Relaxed structures: amorphous Hf60Sr33Ti7 oxide

A learned potential made each cell by melting and quenching, and DFT then relaxed it at 0 K.

A cell of the glass, with its volume free (Hf22O62Sr12Ti3), relaxed in r2SCAN+rVV10:
99
Lattice="11.2728 0 0 0 11.2728 0 0 0 11.2728" pbc="T T T"
Hf 7.566 0.284 0.287
O 0.658 0.57 0.499
O 7.174 2.278 0.526
O 3.021 5.745 0.614
O 0.011 4.792 0.721
Hf 6.718 8.536 0.723
O 4.647 8.242 0.83
O 2.42 3.002 0.987
O 7.535 5.292 0.969
O 10.966 7.565 1.16
O 6.011 10.451 1.295
O 4.862 3.721 1.619
Ti 6.778 3.728 1.555
Hf 3.939 10.096 1.592
O 2.912 0.662 1.817
O 2.346 8.866 1.848
Hf 3.375 7.05 1.995
O 8.018 0.278 2.378
Ti 3.713 2.499 2.415
Hf 1.037 4.364 2.386
O 7.323 7.832 2.43
Hf 0.953 0.578 2.508
O 0.239 2.383 2.7
O 11.135 10.198 2.74
Hf 0.493 8.231 2.895
Sr 8.928 5.944 2.993
O 1.763 6.355 3.031
O 7.611 3.706 3.076
O 4.97 1.394 3.155
O 4.793 6.541 3.19
O 4.903 9.581 3.352
Hf 6.402 11.15 3.392
O 2.787 3.484 3.649
O 11.026 4.787 3.734
O 10.315 7.77 4.101
Hf 6.111 7.877 4.058
O 2.02 0.522 4.338
O 1.769 8.852 4.463
O 7.024 9.667 4.84
Sr 3.142 5.598 5.108
O 7.338 6.602 5.098
O 6.464 0.932 5.17
Ti 2.421 10.271 5.249
Sr 0.147 2.861 5.266
Sr 7.585 3.05 5.305
Sr 9.705 9.863 5.26
O 4.906 7.305 5.595
Sr 4.096 2.015 5.756
Sr 10.929 6.355 5.951
O 4.163 10.101 5.958
O 5.443 4.207 6.063
O 9.513 4.325 6.168
O 10.566 0.702 6.477
O 1.365 4.777 6.502
Hf 6.298 10.728 6.548
Hf 6.201 5.902 6.651
O 1.518 10.475 6.824
O 2.084 7.678 6.939
O 1.984 2.338 6.982
Hf 3.999 8.303 7.121
O 10.445 8.401 7.257
O 8.159 10.623 7.326
O 5.205 0.789 7.65
O 8.143 2.338 7.665
O 4.878 6.657 7.942
Hf 1.03 0.912 7.98
O 5.721 9.359 7.969
Hf 9.349 0.773 8.116
Hf 9.316 4.035 8.106
O 7.656 5.556 8.061
Hf 0.869 8.89 8.089
O 10.701 2.489 8.28
Hf 1.385 3.97 8.303
Sr 8.191 8.587 8.798
O 3.267 9.079 8.84
O 11.079 10.702 8.879
O 2.671 0.358 8.98
O 11.026 5.061 8.964
Hf 4.519 10.751 9.13
Sr 6.349 2.426 9.334
O 2.838 4.777 9.338
O 1.343 2.344 9.708
O 0.695 7.914 9.848
O 8.525 3.906 9.975
Sr 3.943 7.071 10.019
O 6.238 0.034 10.073
O 9.033 0.771 10.189
Hf 7.428 5.59 10.246
O 5.589 4.67 10.315
O 9.158 6.788 10.277
O 6.534 7.456 10.327
O 4.177 2.164 10.445
Hf 10.99 6.394 10.733
Hf 2.484 1.154 10.915
Hf 3.792 4.047 10.968
O 3.686 10.7 11.004
Sr 10.471 2.611 11.087
O 8.252 9.58 11.234
Sr 10.709 9.832 11.254

A cell of the glass, with its volume free (Hf23O63Sr13Ti2), relaxed in r2SCAN+rVV10:
101
Lattice="11.1994 0 0 0 11.1994 0 0 0 11.1994" pbc="T T T"
O 1.377 5.723 0.066
O 7.449 3.063 0.22
O 1.222 8.449 0.313
O 2.14 11.161 0.399
O 3.987 5.516 0.469
O 8.435 10.306 0.747
O 10.915 2.731 0.848
Hf 2.754 7.14 0.778
O 6.649 5.684 1.004
Hf 11.123 4.639 1.358
O 10.792 6.758 1.513
Hf 1.273 1.692 1.572
O 11.104 11.095 1.557
Sr 5.461 3.427 1.682
O 8.008 7.969 1.74
O 3.592 1.671 1.847
O 1.85 3.776 1.751
Hf 1.7 9.805 1.821
Sr 8.943 1.98 1.877
O 9.008 4.73 1.927
O 3.394 8.725 1.912
Sr 5.763 9.506 1.986
O 6.69 1.107 2.142
Hf 7.604 6.329 2.81
O 2.377 6.449 2.827
Sr 9.382 9.613 3.028
O 1.957 0.194 3.192
O 11.065 1.992 3.349
O 0.678 8.88 3.298
O 0.226 4.896 3.523
Hf 0.013 6.921 3.508
O 5.84 7.345 3.488
Ti 3.617 1.137 3.622
Hf 2.287 4.422 3.643
O 4.333 4.738 3.552
O 4.715 10.915 3.78
O 9.266 6.958 3.905
Hf 6.562 0.745 4.055
O 7.119 4.721 4.132
O 7.356 10.127 4.08
Hf 4.027 6.771 4.178
O 5.084 2.305 4.259
O 2.333 2.527 4.391
Ti 0.723 1.28 4.761
O 7.938 1.944 4.979
Sr 9.595 3.901 4.999
O 0.012 10.777 5.107
Hf 5.566 4.157 5.196
O 3.426 8.382 5.225
O 0.676 7.478 5.345
Hf 1.605 9.451 5.302
O 2.559 5.418 5.386
Sr 5.903 9.083 5.715
O 2.742 0.19 5.786
O 5.101 6.026 5.833
O 0.109 2.252 6.114
O 6.04 0.343 6.201
Sr 1.985 3.563 6.83
O 10.014 5.462 6.84
Hf 7.326 1.795 6.939
O 4.3 2.869 6.946
O 6.776 3.795 6.975
Hf 4.172 0.631 7.146
Hf 10.871 7.214 7.073
O 1.071 9.165 7.139
O 9.248 8.241 7.161
Sr 10.091 10.585 7.323
Sr 3.356 6.896 7.522
Sr 7.774 6.246 7.704
O 8.926 1.45 7.845
O 4.441 9.863 7.767
O 5.963 1.594 8.53
O 5.682 7.35 8.545
Hf 5.351 3.532 8.642
O 3.111 0.789 8.821
O 0.621 7.106 8.856
O 1.47 4.113 8.977
O 4.032 5.055 9.054
Sr 10.798 2.511 9.326
Sr 1.89 9.648 9.318
O 0.102 11.188 9.322
O 7.244 9.712 9.438
Hf 5.345 9.19 9.461
O 6.674 4.883 9.552
O 8.654 6.739 10.186
O 3.664 7.776 10.191
Hf 5.374 6.287 10.382
O 10.038 8.842 10.4
O 4.497 2.906 10.477
Hf 2.619 4.206 10.492
Sr 7.067 0.821 10.609
Hf 10.844 6.96 10.582
Hf 3.585 1.071 10.721
O 9.322 1.248 10.7
O 10.211 4.888 10.694
O 4.872 10.701 10.801
O 1.948 2.319 10.879
Hf 8.069 8.556 10.979
Hf 10.263 10.818 10.962
O 6.042 8.066 11.122
Hf 8.179 4.818 11.177

A cell of the glass, with its volume free (Hf22O62Sr12Ti3), relaxed in r2SCAN+rVV10:
99
Lattice="11.2108 0 0 0 11.2108 0 0 0 11.2108" pbc="T T T"
O 2.599 10.685 0.042
O 3.057 7.239 0.08
O 0.443 8.398 0.14
O 6.74 10.028 0.181
Hf 8.114 0.364 0.343
O 0.998 3.064 0.395
Sr 5.589 3.346 0.364
O 3.49 4.678 0.823
O 10.028 0.972 1.007
O 7.899 7.832 1.091
O 3.559 1.906 1.17
Sr 8.415 5.461 1.252
Hf 4.688 6.482 1.333
Hf 1.423 6.963 1.319
Ti 10.559 2.644 1.382
O 4.867 8.521 1.42
O 7.073 1.779 1.481
O 10.591 6.647 1.901
Hf 2.396 3.421 1.988
Hf 6.606 9.136 2.115
O 6.005 5.26 2.152
Sr 10.165 9.085 2.17
O 8.063 10.585 2.32
O 1.247 5.089 2.378
Sr 3.127 10.567 2.419
O 9.713 3.688 2.633
O 1.493 8.579 2.708
O 3.212 6.621 2.82
O 0.829 2.261 2.884
Hf 6.943 0.896 3.216
O 5.518 10.655 3.205
Hf 10.74 5.319 3.456
O 3.262 3.468 3.805
O 6.596 7.984 3.766
O 8.832 5.762 3.925
O 8.591 1.176 4.262
Hf 2.12 7.472 4.321
O 5.951 2.13 4.494
O 2.616 0.933 4.645
Sr 4.567 5.423 4.575
Ti 1.058 2.12 4.749
O 0.144 6.882 4.656
O 9.858 9.444 4.655
Hf 7.585 6.838 5.04
Sr 8.321 3.44 5.098
O 0.032 3.974 5.062
Hf 4.127 2.278 5.223
O 3.808 7.881 5.294
O 0 0.927 5.533
Sr 5.371 9.593 5.471
O 6.72 5.237 5.629
Hf 9.325 0.023 5.718
O 1.491 8.897 5.819
O 2.271 6.01 5.929
Hf 10.782 8.323 6.044
O 7.511 10.432 6.316
O 1.916 2.853 6.387
O 4.391 3.811 6.531
O 9.065 7.166 6.508
O 6.587 7.854 6.56
Hf 0.927 4.766 6.743
O 4.169 1.243 6.996
O 8.702 1.631 6.998
Sr 2.028 11.14 7.006
Hf 2.878 7.972 7.228
O 9.988 9.858 7.176
Hf 8.039 8.837 7.505
O 0.138 6.605 7.575
O 3.976 9.532 7.564
O 10.45 4.209 7.95
Hf 3.295 2.865 8.036
Sr 5.871 5.559 8.024
Sr 6.289 0.573 8.15
Hf 9.216 5.961 8.32
O 7.97 4.322 8.4
O 3.672 6.679 8.493
O 1.884 4.322 8.62
O 1.499 8.792 8.59
Hf 9.051 2.584 8.663
O 7.592 7.043 9.016
O 7.018 9.625 8.969
O 2.357 1.396 9.149
O 9.682 8.198 9.081
O 10.844 2.073 9.313
O 4.363 3.76 9.451
Hf 0.301 7.522 9.603
O 7.866 1.474 9.862
Hf 0.124 4.051 10.008
O 10.12 5.821 10.045
O 4.902 0.649 10.137
Hf 3.278 5.502 10.078
Sr 4.413 9.156 10.172
Sr 0.25 11.03 10.248
Hf 8.039 8.602 10.446
O 1.244 5.799 10.598
Ti 3.312 1.025 10.721
O 5.265 6.013 10.652
O 9.333 10.047 10.933
O 9.702 3.566 11.182

A cell of the glass, with its volume free (Hf22O62Sr12Ti3), relaxed in r2SCAN+rVV10:
99
Lattice="11.1757 0 0 0 11.1757 0 0 0 11.1757" pbc="T T T"
Hf 1.971 1.615 0.062
O 6.226 3.085 0.093
Hf 4.143 3.906 0.118
O 8.064 7.871 0.085
Hf 1.008 9.423 0.062
O 7.917 10.6 0.099
Hf 10.068 3.633 0.154
Hf 6.725 1.01 0.333
O 5.719 5.762 0.654
O 8.488 5.01 0.779
O 8.731 2.202 0.995
O 2.261 3.45 1.111
Sr 1.283 6.173 1.056
O 2.119 8.379 1.264
Hf 9.301 9.58 1.37
Sr 4.06 9.946 1.365
O 2.697 0.783 1.727
Hf 6.844 4.281 1.744
Hf 6.438 7.611 1.681
O 10.268 7.888 1.87
O 0.224 10.325 1.853
O 10.792 4.275 2.034
O 4.847 3.761 2.114
O 6.128 0.57 2.259
O 0.066 1.771 2.505
O 7.594 9.084 2.556
O 8.976 0.16 2.731
Ti 9.393 1.944 2.804
O 6.888 6.035 2.81
Hf 1.24 3.48 2.882
O 4.923 8.103 2.94
Hf 1.382 0.281 3.191
O 8.064 3.494 3.191
O 2.028 5.296 3.238
Sr 9.268 6.003 3.179
Sr 4.476 5.719 3.624
Sr 0.79 8.463 3.583
Sr 4.766 1.933 3.721
O 2.797 10.063 3.683
Hf 7.209 10.797 3.809
O 2.318 1.99 4.076
O 9.649 2.275 4.652
O 6.942 1.447 4.84
O 5.901 4.126 4.811
O 10.99 6.6 4.784
O 2.691 7.292 4.846
Hf 4.034 8.899 4.761
O 0.352 10.769 4.825
O 0.736 3.738 4.89
O 5.66 10.128 4.891
Hf 7.596 3.293 5.27
Hf 1.552 5.671 5.254
O 8.423 10.36 5.376
O 8.228 6.601 5.503
Ti 2.535 2.689 5.884
O 3.137 4.465 5.928
O 5.135 7.614 6.117
Hf 10.185 10.675 6.232
Hf 10.611 2.962 6.297
O 9.193 4.339 6.334
O 3.887 1.654 6.358
Hf 9.856 6.397 6.509
Sr 7.397 8.526 6.535
O 3.301 9.422 6.645
O 10.126 8.574 6.674
Sr 5.243 5.156 6.917
O 0.485 5.335 6.993
Sr 6.161 0.785 7.113
O 9.707 1.329 7.055
O 1.256 2.213 7.072
O 6.815 3.229 7.252
Ti 4.492 8.414 7.656
Sr 2.442 0.107 7.977
O 11.171 10.504 8.057
O 5.319 10.034 8.295
O 9.525 6.91 8.532
O 3.704 7.006 8.535
O 6.141 7.774 8.696
O 8.316 9.698 8.66
Hf 10.23 8.867 8.775
Sr 1.552 5.901 9.028
Hf 6.975 3.466 9.252
O 5.008 4.421 9.34
O 7.118 1.436 9.437
Sr 9.525 0.848 9.49
O 7.144 5.583 9.483
O 8.947 3.594 9.637
O 0.745 8.092 9.723
Hf 6.598 9.506 9.883
Hf 5.186 6.446 9.981
O 3.432 2.334 10.209
Hf 8.799 6.218 10.332
O 2.043 10.893 10.423
O 0.15 2.207 10.637
O 10.756 5.423 10.608
O 10.23 9.784 10.698
O 5.406 10.951 10.789
O 3.274 5.656 10.864
O 5.41 8.272 11.166

A cell of the glass, with its volume free (Hf23O63Sr13Ti2), relaxed in r2SCAN+rVV10:
101
Lattice="11.2571 0 0 0 11.2571 0 0 0 11.2571" pbc="T T T"
O 10.149 0.692 0.066
O 5.051 2.166 0.105
Sr 6.39 8.246 0.115
O 10.847 3.254 0.403
O 8.07 6.588 0.444
Hf 2.286 7.298 0.422
O 4.034 8.433 0.811
O 8.734 9.195 0.841
Hf 9.061 2.298 0.978
Hf 0.036 10.477 1.113
O 3.674 0.114 1.18
Hf 5.791 0.667 1.208
O 1.188 0.832 1.313
O 8.46 4.179 1.42
O 1.628 9.204 1.374
Hf 3.001 2.13 1.674
O 3.92 4.012 1.672
O 7.679 1.017 1.904
O 10.239 7.337 2.025
O 1.916 6.463 2.131
Hf 3.488 9.721 2.301
Sr 10.687 4.714 2.413
Sr 6.614 5.447 2.511
O 5.526 10.287 2.518
Hf 8.976 8.718 2.769
O 7.092 7.89 2.942
O 10.382 10.317 2.868
O 4.65 1.704 3.002
O 9.843 2.155 2.969
O 1.788 2.862 3.015
Sr 2.831 4.879 3.61
Sr 0.85 8.025 3.627
O 2.151 10.249 3.804
Hf 8.589 0.878 3.875
Sr 0.671 1.123 4.14
O 4.21 8.654 4.11
Hf 6.198 9.254 4.103
O 8.01 10.154 4.13
O 8.491 5.384 4.233
O 4.81 5.777 4.48
O 9.842 8.012 4.592
O 7.076 1.831 4.656
O 0.129 5.597 4.705
Hf 5.049 1.461 4.913
Ti 9.568 6.311 5.225
O 9.732 0.677 5.545
O 3.133 0.926 5.52
O 5.306 10.748 5.464
O 2.264 7.767 5.563
Hf 3.007 10.146 5.635
Hf 4.426 7.227 5.728
O 6.234 8.304 5.984
O 0.127 2.641 6.113
Sr 7.55 3.899 6.066
O 5.222 2.949 6.257
O 2.527 4.007 6.308
Hf 0.573 4.527 6.345
Sr 9.26 9.659 6.434
O 9.844 5.091 6.755
O 8.577 7.219 6.76
O 5.853 5.802 6.891
O 1.574 10.306 7.02
O 3.873 8.902 7.055
Hf 4.266 4.459 7.188
Hf 10.11 1.652 7.38
O 3.457 6.308 7.37
Hf 5.721 9.939 7.442
Hf 1.975 7.642 7.573
O 8.409 2.439 7.675
O 11.174 8.233 7.706
Sr 2.532 1.59 7.782
Ti 6.969 6.987 7.776
O 7.441 10.75 7.776
O 0.778 5.864 7.911
O 4.598 0.131 8.213
Hf 9.931 6.597 8.28
O 10.283 11.095 8.259
O 7.672 5.648 8.739
O 6.102 8.303 8.743
O 0.237 2.483 8.819
O 4.248 3.528 8.895
Hf 0.561 9.925 8.89
Sr 6.337 1.751 8.986
O 9.003 8.056 9.348
O 2.156 8.597 9.356
O 1.583 0.18 9.743
O 9.851 5.575 10.031
Sr 8.564 10.499 9.983
Sr 0.904 4.744 10.082
Sr 3.72 10.31 10.198
O 8.005 2.736 10.559
O 10.894 9.443 10.648
Hf 0.603 1.765 10.725
Hf 7.982 4.818 10.698
O 3.075 5.736 10.686
O 6.203 10.799 10.898
O 2.348 2.811 11.038
Hf 4.277 4.116 10.968
O 0.483 6.934 10.953
O 6.01 5.052 11.099
Hf 9.829 7.535 11.226

A cell of the glass, with its volume free (Hf22O62Sr12Ti3), relaxed in r2SCAN+rVV10:
99
Lattice="11.2862 0 0 0 11.2862 0 0 0 11.2862" pbc="T T T"
Sr 0.706 7.187 0.004
Hf 0.644 11.253 0.037
O 5.202 0.553 0.366
O 5.488 9.053 0.418
O 3.991 3.405 0.646
O 9.746 8.371 0.674
O 1.06 1.866 0.829
O 1.285 9.608 0.927
O 1.6 5.102 1.085
O 9.38 5.285 1.216
Hf 8.241 6.885 1.197
O 10.372 0.04 1.442
O 7.579 10.332 1.36
Sr 3.377 1.129 1.781
O 6.317 2.837 1.892
O 6.455 6.367 1.955
O 3.617 9.977 1.976
O 9.575 2.701 2.125
Hf 9.44 9.611 2.219
Hf 5.653 9.997 2.278
O 3.932 5.684 2.486
Hf 4.73 3.785 2.594
Hf 11.203 1.552 2.727
Ti 1.915 5.911 2.716
O 2.082 7.672 2.686
Hf 10.088 4.514 2.945
O 8.55 7.904 3.049
O 1.515 0.372 3.099
O 0.051 6.043 3.144
Hf 1.794 9.647 3.057
Sr 7.753 1.374 3.222
O 5.594 0.349 3.259
O 5.807 8.59 3.604
O 11.041 9.459 3.628
O 3.727 2.56 3.688
O 0.241 3.269 3.745
Hf 5.352 6.624 3.671
O 8.412 10.306 3.98
O 5.833 4.601 4.108
O 10.168 0.94 4.312
O 2.205 5.113 4.37
O 9.004 4.811 4.607
O 2.955 9.922 4.766
Hf 7.515 8.631 4.9
O 6.764 6.728 5.22
Ti 7.217 4.394 5.291
O 4.066 6.819 5.292
Sr 10.6 6.899 5.298
Hf 10.048 10.467 5.33
Sr 4.667 0.669 5.356
O 7.491 2.614 5.473
Sr 2.088 2.947 5.477
Ti 2.357 5.978 5.914
Sr 10.023 2.807 5.991
O 9.198 8.706 6.022
O 6.423 9.867 5.98
O 1.494 7.611 6.162
O 0.505 10.135 6.341
Hf 2.482 9.287 6.525
O 0.739 5.058 6.622
O 3.541 4.949 6.84
O 6.563 4.789 6.901
O 9.713 0.363 6.977
Hf 5.253 6.466 7.031
O 3.6 2.234 7.227
O 0.618 2.112 7.311
O 4.137 8.438 7.395
O 5.368 0.279 7.591
Hf 0.336 0.287 7.799
O 2.404 10.953 7.77
O 6.67 7.641 7.861
Hf 5.847 9.538 7.87
Sr 7.42 1.468 7.985
O 9.525 3.955 8.119
Hf 3.789 3.828 8.525
Hf 0.021 4.771 8.558
Hf 3.786 0.798 8.844
O 4.998 5.513 8.849
Sr 7.744 5.483 8.931
O 7.434 10.184 9.049
O 10.651 6.52 9.15
O 5.22 2.452 9.249
Sr 9.207 8.576 9.344
O 2.124 4.79 9.362
O 4.775 10.245 9.599
O 10.998 10.927 9.618
O 2.748 2.352 9.711
O 11.276 3.693 10.3
O 2.525 11.226 10.531
O 7.471 1.298 10.553
O 7.008 4.14 10.728
O 7.614 7.19 10.66
O 2.992 7.789 10.728
Hf 6.629 10.715 10.819
Hf 1.819 3.561 11.027
Sr 9.163 3.108 11.11
Sr 5.092 6.466 11.121
Hf 5.92 2.589 11.17
Hf 3.524 9.547 11.194
